Relaxed structures: P-6m2 NbN(10-12) on Fm-3m Cu(100)

2 cells of NbN(10-12) on 5 of Cu(100), with [1-210] along [01-3]; the film is strained by −3.7% and −4.3% in the plane and +1.8% along its normal. The learned potential PET-MAD placed the film on the substrate, for up to three pairs of terminations. DFT then relaxed up to 6 Å on each side of the interface, with the rest of the substrate held and the rest of the film rigid, and the same atoms of each slab alone.

The interface (35 Cu, 20 N and 20 Nb atoms), relaxed in r2SCAN+rVV10:
75
Lattice="2.5239 5.0479 0 -5.0479 2.5239 0 0 0 38.4" pbc="T T F"
Cu -2.524 2.523 6.891
Cu 0 2.523 6.891
Cu -2.524 5.047 6.891
Cu 0 5.047 6.891
Cu -2.524 7.57 6.891
Cu -1.263 1.261 8.61
Cu -3.787 3.784 8.61
Cu -1.263 3.784 8.61
Cu 1.261 3.784 8.61
Cu -1.263 6.308 8.61
Cu 0.001 0.001 10.387
Cu -2.523 2.525 10.387
Cu 0.001 2.525 10.387
Cu -2.523 5.049 10.387
Cu 0.001 5.049 10.387
Cu -1.262 1.262 12.141
Cu -3.786 3.786 12.141
Cu -1.262 3.786 12.141
Cu 1.262 3.786 12.141
Cu -1.262 6.31 12.141
Cu -2.525 2.529 13.914
Cu 0.005 2.524 13.905
Cu -0.004 5.043 13.92
Cu -2.515 5.051 13.941
Cu -2.53 7.549 13.927
Cu -3.804 3.798 15.633
Cu -1.274 1.267 15.672
Cu -1.211 3.74 15.717
Cu 1.218 3.806 15.742
Cu -1.231 6.277 15.704
Cu 0.02 0.137 17.341
Cu -2.522 4.972 17.27
Cu -2.535 2.415 17.436
Cu -0.107 2.582 17.738
Cu 0.116 5.01 17.82
Nb -3.55 3.819 19.407
Nb -2.288 6.308 19.409
N -3.092 1.986 20.413
N -1.825 4.496 20.426
Nb -1.261 1.068 20.485
Nb 0.015 3.593 20.534
N 0.617 1.703 21.443
N 1.88 4.234 21.442
Nb -2.54 3.283 21.979
Nb -1.276 5.809 21.979
N -1.932 1.402 22.808
N -0.669 3.926 22.814
Nb -0.075 0.473 23.173
Nb 1.189 2.997 23.18
N -3.249 3.637 24.059
N -1.986 6.163 24.058
Nb -1.356 2.691 24.497
Nb -0.094 5.216 24.498
N -0.753 0.813 25.339
N 0.509 3.337 25.339
Nb -3.917 2.395 25.764
Nb -2.655 4.919 25.764
N -2.04 3.034 26.591
N -0.778 5.558 26.591
Nb -0.149 2.088 27.048
Nb 1.113 4.612 27.048
N -4.596 2.735 27.916
N -3.334 5.259 27.916
Nb -2.721 1.797 28.286
Nb -1.46 4.321 28.286
N -0.827 2.427 29.088
N 0.435 4.951 29.088
Nb -3.972 4.003 29.688
Nb -2.71 6.527 29.688
N -3.375 2.127 30.323
N -2.113 4.651 30.323
Nb -1.583 1.232 30.827
Nb -0.321 3.756 30.827
N -0.006 2.021 31.572
N 1.256 4.545 31.572

The strained slab of P-6m2 NbN(10-12) alone (20 N and 20 Nb atoms), relaxed in r2SCAN+rVV10:
40
Lattice="2.5239 5.0479 0 -5.0479 2.5239 0 0 0 25.6" pbc="T T F"
Nb -3.674 3.83 6.718
Nb -2.412 6.354 6.718
N -3.086 1.958 7.602
N -1.824 4.482 7.602
Nb -1.236 1.033 7.857
Nb 0.026 3.557 7.857
N 0.648 1.669 8.733
N 1.91 4.193 8.733
Nb -2.52 3.253 9.221
Nb -1.258 5.777 9.221
N -1.903 1.367 10.062
N -0.641 3.89 10.062
Nb -0.04 0.435 10.461
Nb 1.222 2.959 10.461
N -3.215 3.6 11.331
N -1.953 6.124 11.331
Nb -1.327 2.656 11.764
Nb -0.065 5.18 11.764
N -0.722 0.776 12.611
N 0.54 3.3 12.611
Nb -3.886 2.358 13.035
Nb -2.624 4.882 13.035
N -2.008 2.997 13.863
N -0.746 5.521 13.863
Nb -0.118 2.051 14.32
Nb 1.144 4.575 14.32
N -4.565 2.698 15.187
N -3.303 5.222 15.187
Nb -2.69 1.76 15.558
Nb -1.428 4.284 15.558
N -0.796 2.39 16.359
N 0.466 4.914 16.359
Nb -3.941 3.966 16.96
Nb -2.679 6.49 16.96
N -3.343 2.09 17.595
N -2.081 4.614 17.595
Nb -1.552 1.196 18.098
Nb -0.29 3.72 18.098
N 0.025 1.985 18.844
N 1.287 4.508 18.844

The interface (35 Cu, 20 N and 20 Nb atoms), relaxed in r2SCAN+rVV10:
75
Lattice="2.5239 5.0479 0 -5.0479 2.5239 0 0 0 38.4" pbc="T T F"
Cu -2.524 2.523 7.147
Cu 0 2.523 7.147
Cu -2.524 5.047 7.147
Cu 0 5.047 7.147
Cu -2.524 7.57 7.147
Cu -1.263 1.261 8.865
Cu -3.787 3.784 8.865
Cu -1.263 3.784 8.865
Cu 1.261 3.784 8.865
Cu -1.263 6.308 8.865
Cu 0.001 0.001 10.643
Cu -2.523 2.525 10.643
Cu 0.001 2.525 10.643
Cu -2.523 5.049 10.643
Cu 0.001 5.049 10.643
Cu -1.262 1.262 12.396
Cu -3.786 3.786 12.396
Cu -1.262 3.786 12.396
Cu 1.262 3.786 12.396
Cu -1.262 6.31 12.396
Cu -5.039 2.528 14.17
Cu -2.516 2.517 14.156
Cu 0.011 2.511 14.188
Cu -2.519 5.044 14.159
Cu 0.007 5.034 14.181
Cu -1.272 1.274 15.932
Cu -1.267 3.789 15.949
Cu 1.301 3.76 15.928
Cu -1.272 6.297 15.946
Cu -3.724 3.741 15.956
Cu 0.142 2.49 17.602
Cu -2.524 2.518 17.747
Cu 2.455 5.012 17.673
Cu -0.016 5.058 17.653
Cu -2.45 5.059 17.973
N -1.094 4.827 19.518
N -2.403 2.285 19.624
Nb -0.654 1.405 19.842
Nb 0.656 3.899 19.87
N -3.936 4.612 20.905
N -2.667 7.147 20.906
Nb -2.047 3.688 21.103
Nb -0.79 6.206 21.116
N -0.195 4.328 22.041
N -1.465 1.812 22.063
Nb 0.422 0.867 22.481
Nb 1.685 3.389 22.486
N -2.755 4.032 23.34
N -1.492 6.557 23.342
Nb -0.889 3.099 23.733
Nb 0.373 5.622 23.733
N -0.271 1.213 24.605
N 0.991 3.737 24.605
Nb -3.44 2.798 25.027
Nb -2.178 5.322 25.027
N -1.562 3.436 25.877
N -0.3 5.96 25.877
Nb 0.319 2.495 26.301
Nb 1.581 5.019 26.301
N -4.109 3.133 27.142
N -2.847 5.657 27.142
Nb -2.22 2.187 27.59
Nb -0.958 4.711 27.59
N -0.355 2.832 28.443
N 0.907 5.356 28.443
Nb -3.511 4.41 28.837
Nb -2.249 6.934 28.837
N -2.888 2.522 29.676
N -1.626 5.046 29.676
Nb -1.007 1.581 30.194
Nb 0.255 4.105 30.194
N 0.847 2.233 30.879
N 2.109 4.757 30.879
Nb -2.465 3.891 31.341
Nb -1.202 6.415 31.341

The strained slab of P-6m2 NbN(10-12) alone (20 N and 20 Nb atoms), relaxed in r2SCAN+rVV10:
40
Lattice="2.5239 5.0479 0 -5.0479 2.5239 0 0 0 25.6" pbc="T T F"
N -2.269 2.198 6.913
N -1.007 4.722 6.913
Nb -0.613 1.371 7.202
Nb 0.649 3.895 7.202
N -3.88 4.581 8.235
N -2.618 7.105 8.235
Nb -2.011 3.647 8.42
Nb -0.749 6.171 8.42
N -1.409 1.769 9.365
N -0.147 4.293 9.365
Nb -4.566 3.347 9.808
Nb -3.304 5.871 9.808
N -2.693 3.988 10.662
N -1.432 6.512 10.662
Nb -0.827 3.055 11.052
Nb 0.435 5.579 11.052
N -0.211 1.17 11.929
N 1.051 3.694 11.929
Nb -3.38 2.754 12.348
Nb -2.118 5.278 12.348
N -1.502 3.392 13.198
N -0.24 5.916 13.198
Nb 0.379 2.452 13.622
Nb 1.641 4.976 13.622
N -4.049 3.089 14.463
N -2.787 5.613 14.463
Nb -2.16 2.144 14.911
Nb -0.898 4.668 14.911
N -0.295 2.788 15.764
N 0.967 5.312 15.764
Nb -3.45 4.367 16.158
Nb -2.188 6.891 16.158
N -2.828 2.478 16.997
N -1.566 5.002 16.997
Nb -0.946 1.538 17.515
Nb 0.316 4.062 17.515
N 0.908 2.189 18.201
N 2.17 4.713 18.201
Nb -2.404 3.848 18.662
Nb -1.142 6.372 18.662
